Relaxed structures from a DFT study of the aqueous equilibrium [Cr(NH3)4(H2O)2]³⁺ ⇌ [Cr(NH3)4(OH)(H2O)]²⁺ + H⁺

They can include metastable forms and fragments. Learned potentials proposed many of the starting structures.

A dissolved species (1 Cr, 16 H, 4 N and 2 O atoms, charge +3, quartet), relaxed in B3LYP-D4 in a continuum of water:
23
pbc="F F F"
Cr -0.063 -0.054 0.063
N -1.59 -0.036 -1.35
H -2.462 0.345 -0.969
H -1.372 0.515 -2.187
H -1.801 -0.986 -1.671
N 0.254 1.953 -0.251
H 0.154 2.221 -1.236
H -0.416 2.524 0.277
H 1.189 2.26 0.038
N 1.316 -0.517 -1.39
H 2.186 0.019 -1.294
H 0.973 -0.345 -2.341
H 1.578 -1.509 -1.35
N 1.449 -0.096 1.492
H 2.317 0.359 1.189
H 1.154 0.378 2.352
H 1.699 -1.055 1.756
O -1.371 0.401 1.566
O -0.441 -2.047 0.333
H -1.207 -2.3 0.877
H -1.671 -0.321 2.145
H 0.28 -2.656 0.57
H -2.155 0.947 1.379

A dissolved species (1 Cr, 16 H, 4 N and 2 O atoms, charge +3, quartet), relaxed in B3LYP-D4 in a continuum of water:
23
pbc="F F F"
Cr -0.067 0.044 0.068
N -0.149 -1.554 -1.224
H -1.103 -1.925 -1.293
H 0.136 -1.303 -2.178
H 0.451 -2.336 -0.941
N -0.816 1.284 -1.427
H -0.653 2.276 -1.221
H -0.41 1.107 -2.352
H -1.83 1.167 -1.523
N 0.666 -1.181 1.582
H -0.065 -1.781 1.978
H 1.423 -1.804 1.279
H 1.038 -0.622 2.357
N 1.86 0.447 -0.521
H 2.293 1.151 0.086
H 1.923 0.807 -1.479
H 2.464 -0.382 -0.484
O -2 -0.328 0.63
O 0.02 1.606 1.388
H 0.221 2.504 1.072
H -2.455 0.329 1.185
H -0.698 1.696 2.039
H -2.249 -1.202 0.979

A dissolved species with 12 outer waters (1 Cr, 40 H, 4 N and 14 O atoms, charge +3, quartet), relaxed in B3LYP-D4 in a continuum of water:
59
pbc="F F F"
Cr -0.101 0.844 0.439
N -1.65 0.78 -0.957
H -2.565 0.801 -0.496
H -1.622 1.564 -1.622
H -1.622 -0.077 -1.514
N 0.462 2.739 -0.15
H 0.14 2.973 -1.1
H 0.07 3.442 0.482
H 1.486 2.846 -0.129
N 1.218 0.068 -0.948
H 2.195 0.294 -0.747
H 1.03 0.376 -1.915
H 1.164 -0.954 -0.961
N 1.409 0.874 1.876
H 2.213 1.443 1.582
H 1.072 1.253 2.769
H 1.752 -0.073 2.072
O -1.394 1.657 1.758
O -0.574 -1.066 0.949
H -1.426 -1.276 1.431
H -1.126 1.679 2.715
H 0.173 -1.583 1.38
H -2.35 1.361 1.705
O 1.569 -2.193 1.935
H 1.541 -3.018 2.443
H 2.206 -2.346 1.187
O -0.404 1.716 4.241
H -0.543 2.539 4.736
H -0.697 1.01 4.839
O -1.108 -2.75 -1.243
H -0.424 -3.437 -1.253
H -0.848 -2.139 -0.516
O -1.257 -1.506 -3.701
H -2.19 -1.28 -3.827
H -1.216 -1.954 -2.822
O -2.923 -1.755 1.975
H -2.973 -2.14 2.863
H -3.187 -2.472 1.337
O 0.429 0.62 -3.761
H 0.994 0.539 -4.543
H -0.196 -0.151 -3.794
O -3.829 0.729 1.382
H -3.672 -0.206 1.662
H -4.565 1.054 1.922
O -3.408 -3.594 0.064
H -2.637 -3.361 -0.505
H -4.191 -3.408 -0.476
O -0.732 2.912 -2.881
H -1.041 3.515 -3.572
H -0.311 2.15 -3.348
O 3.306 -2.457 -0.124
H 3.696 -1.577 -0.323
H 2.847 -2.715 -0.939
O 3.397 2.535 0.311
H 3.858 1.746 -0.048
H 4.089 3.196 0.458
O 4.46 0.084 -0.603
H 4.69 0.146 -1.544
H 5.316 0.002 -0.151

A dissolved species (1 Cr, 15 H, 4 N and 2 O atoms, charge +2, quartet), relaxed in B3LYP-D4 in a continuum of water:
22
pbc="F F F"
Cr -0.062 0.172 -0.212
N -1.605 -1.122 -0.797
H -1.499 -2.085 -0.465
H -2.519 -0.799 -0.466
H -1.662 -1.164 -1.819
N 1.321 -1.287 -0.711
H 2.262 -1.098 -0.351
H 1.407 -1.363 -1.729
H 1.062 -2.217 -0.366
N 1.474 1.438 0.44
H 2.091 1.718 -0.328
H 1.087 2.301 0.832
H 2.076 1.032 1.164
N -0.165 -0.6 1.765
H -0.829 -1.373 1.873
H 0.739 -0.952 2.096
H -0.453 0.12 2.434
O -0.065 0.939 -1.946
O -1.447 1.612 0.366
H 0.795 1.236 -2.277
H -2.23 1.35 0.879
H -1.777 2.141 -0.38

A dissolved species (1 Cr, 15 H, 4 N and 2 O atoms, charge +2, quartet), relaxed in B3LYP-D4 in a continuum of water:
22
pbc="F F F"
Cr 0.155 0.104 -0.038
N 0.37 1.213 1.732
H 0.762 0.674 2.509
H -0.522 1.59 2.065
H 0.997 2.01 1.589
N -0.222 -1.006 -1.778
H -1.218 -1.03 -2.016
H 0.263 -0.602 -2.585
H 0.081 -1.983 -1.717
N 1.196 -1.525 0.779
H 0.586 -2.271 1.128
H 1.814 -1.955 0.084
H 1.798 -1.249 1.561
N -0.957 1.699 -0.83
H -0.988 1.681 -1.854
H -1.929 1.721 -0.507
H -0.541 2.6 -0.576
O 1.742 0.847 -0.723
O -1.646 -0.612 0.788
H 2.293 0.228 -1.226
H -2.4 -0.779 0.197
H -1.633 -1.354 1.416

A dissolved species (1 Cr, 15 H, 4 N and 2 O atoms, charge +2, quartet), relaxed in B3LYP-D4 in a continuum of water:
22
pbc="F F F"
Cr -0.261 0.02 0.115
N 1.263 0.428 -1.305
H 1.154 1.352 -1.734
H 2.205 0.409 -0.902
H 1.273 -0.245 -2.078
N 0.908 0.931 1.598
H 1.916 0.783 1.485
H 0.762 1.945 1.608
H 0.667 0.596 2.536
N 0.638 -1.804 0.507
H 0.041 -2.371 1.116
H 1.543 -1.717 0.98
H 0.808 -2.357 -0.339
N -1.393 -0.85 -1.42
H -0.884 -1.528 -1.994
H -2.204 -1.338 -1.029
H -1.758 -0.139 -2.061
O -1.129 1.846 -0.372
O -1.702 -0.292 1.308
H -0.567 2.627 -0.514
H -1.818 2.119 0.258
H -1.462 -0.415 2.238

A dissolved species (1 Cr, 15 H, 4 N and 2 O atoms, charge +2, quartet), relaxed in B3LYP-D4 in a continuum of water:
22
pbc="F F F"
Cr -0.273 -0.031 0.072
N 0.225 1.947 -0.288
H -0.575 2.556 -0.091
H 0.998 2.277 0.298
H 0.5 2.129 -1.258
N -0.38 -0.404 -1.986
H -1.123 0.14 -2.435
H -0.593 -1.39 -2.17
H 0.483 -0.193 -2.496
N -0.113 0.301 2.136
H -0.985 0.696 2.499
H 0.049 -0.574 2.644
H 0.639 0.941 2.408
N 1.794 -0.519 0.042
H 2.245 -0.306 -0.853
H 2.328 -0.014 0.756
H 1.958 -1.515 0.215
O -0.676 -2.028 0.493
O -2.131 0.33 0.197
H -0.189 -2.725 0.022
H -1.619 -2.253 0.412
H -2.56 0.635 -0.616

A dissolved species with 12 outer waters (1 Cr, 39 H, 4 N and 14 O atoms, charge +2, quartet), relaxed in B3LYP-D4 in a continuum of water:
58
pbc="F F F"
Cr -0.721 -0.463 0.061
N 0.134 1.364 -0.389
H -0.518 1.973 -0.892
H 0.459 1.898 0.429
H 0.946 1.229 -1.007
N -0.38 -1.015 -1.922
H -1.067 -0.584 -2.55
H -0.424 -2.032 -2.044
H 0.549 -0.706 -2.232
N -0.99 0.079 2.069
H -1.785 0.713 2.182
H -1.177 -0.743 2.649
H -0.179 0.552 2.477
N 1.169 -1.208 0.578
H 1.789 -1.337 -0.224
H 1.668 -0.588 1.231
H 1.093 -2.122 1.029
O -1.434 -2.336 0.525
O -2.522 0.17 -0.325
H -1.049 -3.061 -0.045
H -2.423 -2.386 0.463
H -2.641 0.361 -1.278
O -1.598 3.368 2.757
H -2.158 3.044 2.005
H -1.864 2.834 3.521
O 4.235 -2.425 -0.667
H 5.099 -2.738 -0.359
H 4.197 -1.475 -0.404
O 2.313 0.381 -2.225
H 2.998 0.386 -1.516
H 2.673 0.933 -2.934
O 4.07 0.281 -0.091
H 3.621 0.56 0.747
H 4.896 0.785 -0.134
O 2.634 0.843 2.16
H 3.074 0.804 3.022
H 2.05 1.64 2.185
O -2.455 0.953 -3.076
H -2.308 1.87 -2.74
H -3.268 0.996 -3.599
O -0.176 -4.019 -1.092
H 0.742 -4.13 -0.729
H -0.512 -4.916 -1.231
O 0.975 2.984 2.016
H 1.358 3.863 1.881
H 0.047 3.135 2.337
O 2.325 -4.298 -0.061
H 2.983 -3.582 -0.241
H 2.284 -4.365 0.905
O -3.049 2.556 0.6
H -2.888 1.603 0.297
H -4.008 2.643 0.709
O -4.081 -1.839 0.375
H -4.556 -2.187 -0.393
H -3.628 -1.002 0.056
O -1.933 3.326 -1.792
H -2.423 3.226 -0.941
H -2.163 4.204 -2.132
